Relaxed structures from a DFT study of acetic acid adsorbed on fluorinated rutile SnO2(110), with 4.7 terminal F and 4.7 bridging F per nm²

They can include metastable forms and reference structures, such as a clean host or a free molecule. Learned potentials proposed many of the starting structures, and made any amorphous part.

A slab (C2F24H4O86Sn48), relaxed in r2SCAN+rVV10 with the first 78 atoms held:
164
Lattice="11.7086 0 0 4.0184 10.9974 0 0 0 35" pbc="T T F"
F 2.622 1.834 5.001
F 5.241 3.667 5.001
F 7.865 5.499 5.001
F 10.487 7.33 5.001
F 13.108 9.16 5.001
F 4.019 10.996 5
F 7.162 0.92 5.77
F 9.783 2.751 5.77
F 12.404 4.586 5.769
F 3.317 6.419 5.77
F 5.939 8.251 5.77
F 8.559 10.085 5.769
Sn 11.705 0.003 6.897
Sn 2.618 1.837 6.897
Sn 5.239 3.67 6.898
Sn 7.86 5.502 6.898
Sn 10.481 7.336 6.897
Sn 13.102 9.168 6.897
O 9.626 0.186 7.003
O 4.697 1.655 7.011
O 12.247 2.019 7.004
O 7.318 3.487 7.01
O 3.159 3.853 7.006
O 9.939 5.321 7.011
O 5.781 5.686 7.006
O 12.559 7.154 7.012
O 8.402 7.519 7.005
O 3.473 8.987 7.01
O 11.023 9.352 7.005
O 6.094 10.82 7.011
Sn 5.851 0.004 7.1
Sn 8.472 1.837 7.101
Sn 11.093 3.67 7.098
Sn 13.714 5.503 7.1
Sn 4.627 7.336 7.1
Sn 7.248 9.169 7.099
O 7.161 0.921 8.353
O 9.782 2.755 8.352
O 12.402 4.587 8.352
O 3.316 6.42 8.352
O 5.937 8.254 8.352
O 8.558 10.087 8.352
O 11.704 0.006 8.982
O 2.617 1.838 8.983
O 5.239 3.671 8.984
O 7.86 5.503 8.984
O 10.481 7.336 8.983
O 13.102 9.17 8.983
Sn 1.308 0.92 10.277
Sn 3.929 2.753 10.277
Sn 6.55 4.586 10.278
Sn 9.171 6.419 10.278
Sn 11.792 8.252 10.277
Sn 14.413 10.085 10.277
O 9.217 0.771 10.363
Sn 7.162 0.921 10.416
O 5.106 1.071 10.364
O 11.839 2.604 10.364
Sn 9.783 2.753 10.415
O 7.727 2.903 10.363
O 2.751 4.437 10.364
Sn 12.404 4.586 10.414
O 10.348 4.736 10.364
O 5.373 6.27 10.362
Sn 3.317 6.42 10.415
O 12.969 6.569 10.362
O 7.994 8.103 10.363
Sn 5.938 8.252 10.415
O 3.882 8.402 10.363
O 10.614 9.936 10.362
Sn 8.559 10.085 10.415
O 6.503 10.235 10.362
O 11.706 0.004 11.594
O 2.618 1.837 11.595
O 5.239 3.671 11.595
O 7.86 5.504 11.595
O 10.482 7.336 11.595
O 13.102 9.169 11.594
O 12.402 4.582 12.45
O 3.319 6.417 12.448
O 7.159 0.925 12.452
O 9.782 2.758 12.452
O 5.943 8.253 12.451
O 8.555 10.087 12.452
Sn 11.7 0 13.642
Sn 2.615 1.835 13.63
Sn 5.239 3.671 13.63
Sn 7.863 5.505 13.631
Sn 10.487 7.34 13.641
Sn 13.102 9.17 13.645
O 9.647 0.156 13.679
O 4.672 1.689 13.685
O 12.267 1.982 13.691
O 7.296 3.523 13.685
O 3.182 3.818 13.681
O 9.919 5.357 13.693
O 5.806 5.654 13.681
O 12.541 7.186 13.68
O 8.43 7.487 13.691
O 3.45 9.016 13.679
O 11.046 9.321 13.681
O 6.066 10.85 13.693
Sn 5.849 0.005 13.766
Sn 8.473 1.84 13.767
Sn 11.092 3.669 13.769
Sn 13.712 5.5 13.758
Sn 4.631 7.338 13.759
Sn 7.249 9.169 13.772
O 3.324 6.411 15.044
O 7.158 0.926 15.056
O 9.782 2.758 15.062
O 12.407 4.582 15.058
O 5.94 8.246 15.063
O 8.555 10.089 15.061
O 2.611 1.839 15.69
O 5.237 3.676 15.691
O 7.858 5.512 15.693
O 10.502 7.348 15.711
O 13.103 9.172 15.709
O 15.704 10.985 15.714
Sn 1.3 0.919 16.936
Sn 3.928 2.751 16.939
Sn 6.552 4.586 16.944
Sn 9.176 6.427 16.938
O 9.234 0.76 17.043
O 5.075 1.106 17.029
O 11.861 2.578 17.047
O 7.704 2.945 17.03
O 2.781 4.402 17.037
O 10.327 4.771 17.048
O 12.96 6.584 17.027
O 8.013 8.074 17.04
Sn 11.806 8.262 16.999
O 3.872 8.414 17.041
O 10.622 9.918 17.038
Sn 14.399 10.074 17.007
O 6.48 10.268 17.049
Sn 7.16 0.924 17.131
Sn 9.78 2.759 17.147
Sn 12.405 4.585 17.141
O 5.392 6.23 17.058
Sn 3.323 6.412 17.107
Sn 5.94 8.252 17.149
Sn 8.556 10.089 17.147
F 0.015 0.032 18.291
F 2.613 1.839 18.27
F 5.237 3.67 18.274
F 7.862 5.508 18.272
F 10.453 7.332 18.29
O 13.077 9.195 18.331
F 7.094 1.017 19.033
F 12.441 4.623 19.046
F 3.28 6.37 19.038
F 9.781 2.745 19.051
F 5.936 8.235 19.05
F 8.581 10.082 19.051
H 13.621 7.032 19.761
C 13.247 8.901 19.824
O 12.899 7.638 20.046
F 14.589 9.106 19.977
H 11.386 9.775 20.382
H 12.753 10.903 20.364
C 12.446 9.889 20.604
H 12.616 9.686 21.66

A slab (F24O84Sn48), relaxed in r2SCAN+rVV10 with the first 78 atoms held:
156
Lattice="11.7086 0 0 4.0184 10.9974 0 0 0 31" pbc="T T F"
F 2.622 1.834 5.001
F 5.241 3.667 5.001
F 7.865 5.499 5.001
F 10.487 7.33 5.001
F 13.108 9.16 5.001
F 4.019 10.996 5
F 7.162 0.92 5.77
F 9.783 2.751 5.77
F 12.404 4.586 5.769
F 3.317 6.419 5.77
F 5.939 8.251 5.77
F 8.559 10.085 5.769
Sn 11.705 0.003 6.897
Sn 2.618 1.837 6.897
Sn 5.239 3.67 6.898
Sn 7.86 5.502 6.898
Sn 10.481 7.336 6.897
Sn 13.102 9.168 6.897
O 9.626 0.186 7.003
O 4.697 1.655 7.011
O 12.247 2.019 7.004
O 7.318 3.487 7.01
O 3.159 3.853 7.006
O 9.939 5.321 7.011
O 5.781 5.686 7.006
O 12.559 7.154 7.012
O 8.402 7.519 7.005
O 3.473 8.987 7.01
O 11.023 9.352 7.005
O 6.094 10.82 7.011
Sn 5.851 0.004 7.1
Sn 8.472 1.837 7.101
Sn 11.093 3.67 7.098
Sn 13.714 5.503 7.1
Sn 4.627 7.336 7.1
Sn 7.248 9.169 7.099
O 7.161 0.921 8.353
O 9.782 2.755 8.352
O 12.402 4.587 8.352
O 3.316 6.42 8.352
O 5.937 8.254 8.352
O 8.558 10.087 8.352
O 11.704 0.006 8.982
O 2.617 1.838 8.983
O 5.239 3.671 8.984
O 7.86 5.503 8.984
O 10.481 7.336 8.983
O 13.102 9.17 8.983
Sn 1.308 0.92 10.277
Sn 3.929 2.753 10.277
Sn 6.55 4.586 10.278
Sn 9.171 6.419 10.278
Sn 11.792 8.252 10.277
Sn 14.413 10.085 10.277
O 9.217 0.771 10.363
Sn 7.162 0.921 10.416
O 5.106 1.071 10.364
O 11.839 2.604 10.364
Sn 9.783 2.753 10.415
O 7.727 2.903 10.363
O 2.751 4.437 10.364
Sn 12.404 4.586 10.414
O 10.348 4.736 10.364
O 5.373 6.27 10.362
Sn 3.317 6.42 10.415
O 12.969 6.569 10.362
O 7.994 8.103 10.363
Sn 5.938 8.252 10.415
O 3.882 8.402 10.363
O 10.614 9.936 10.362
Sn 8.559 10.085 10.415
O 6.503 10.235 10.362
O 11.706 0.004 11.594
O 2.618 1.837 11.595
O 5.239 3.671 11.595
O 7.86 5.504 11.595
O 10.482 7.336 11.595
O 13.102 9.169 11.594
O 7.162 0.921 12.454
O 9.783 2.754 12.453
O 12.405 4.587 12.453
O 3.317 6.42 12.453
O 5.938 8.253 12.453
O 8.559 10.086 12.453
Sn 11.707 0.005 13.632
Sn 2.619 1.838 13.632
Sn 5.24 3.67 13.633
Sn 7.861 5.503 13.633
Sn 10.482 7.336 13.632
Sn 13.104 9.169 13.632
O 9.651 0.154 13.684
O 4.675 1.688 13.685
O 12.272 1.987 13.685
O 7.296 3.521 13.684
O 3.184 3.82 13.685
O 9.917 5.354 13.684
O 5.805 5.652 13.685
O 12.538 7.187 13.684
O 8.426 7.486 13.684
O 3.451 9.02 13.684
O 11.048 9.319 13.684
O 6.072 10.853 13.684
Sn 5.852 0.005 13.771
Sn 8.473 1.838 13.772
Sn 11.095 3.671 13.771
Sn 13.715 5.503 13.771
Sn 4.628 7.336 13.771
Sn 7.249 9.169 13.771
O 7.162 0.923 15.065
O 9.783 2.755 15.065
O 12.406 4.586 15.065
O 3.318 6.42 15.065
O 5.938 8.254 15.065
O 8.558 10.088 15.065
O 11.708 0.004 15.695
O 2.62 1.837 15.695
O 5.241 3.669 15.695
O 7.862 5.502 15.695
O 10.483 7.336 15.694
O 13.105 9.169 15.694
Sn 1.309 0.921 16.947
Sn 3.93 2.753 16.949
Sn 6.551 4.586 16.948
Sn 9.172 6.419 16.948
Sn 11.794 8.252 16.945
Sn 14.416 10.085 16.948
O 9.243 0.738 17.039
O 5.085 1.103 17.047
O 11.864 2.572 17.041
O 7.705 2.935 17.044
O 2.777 4.403 17.041
O 10.327 4.769 17.043
O 5.397 6.237 17.04
O 12.948 6.601 17.04
O 8.018 8.069 17.038
O 3.861 8.435 17.043
O 10.639 9.903 17.036
O 6.482 10.268 17.045
Sn 7.164 0.92 17.151
Sn 9.785 2.754 17.151
Sn 12.406 4.587 17.151
Sn 3.318 6.419 17.151
Sn 5.939 8.252 17.151
Sn 8.561 10.085 17.151
F 11.707 0.005 18.277
F 2.619 1.836 18.278
F 5.241 3.67 18.278
F 7.861 5.503 18.277
F 10.486 7.336 18.275
F 13.104 9.166 18.276
F 7.173 0.908 19.049
F 9.785 2.753 19.048
F 12.407 4.586 19.049
F 3.319 6.418 19.049
F 5.943 8.248 19.048
F 8.569 10.073 19.049
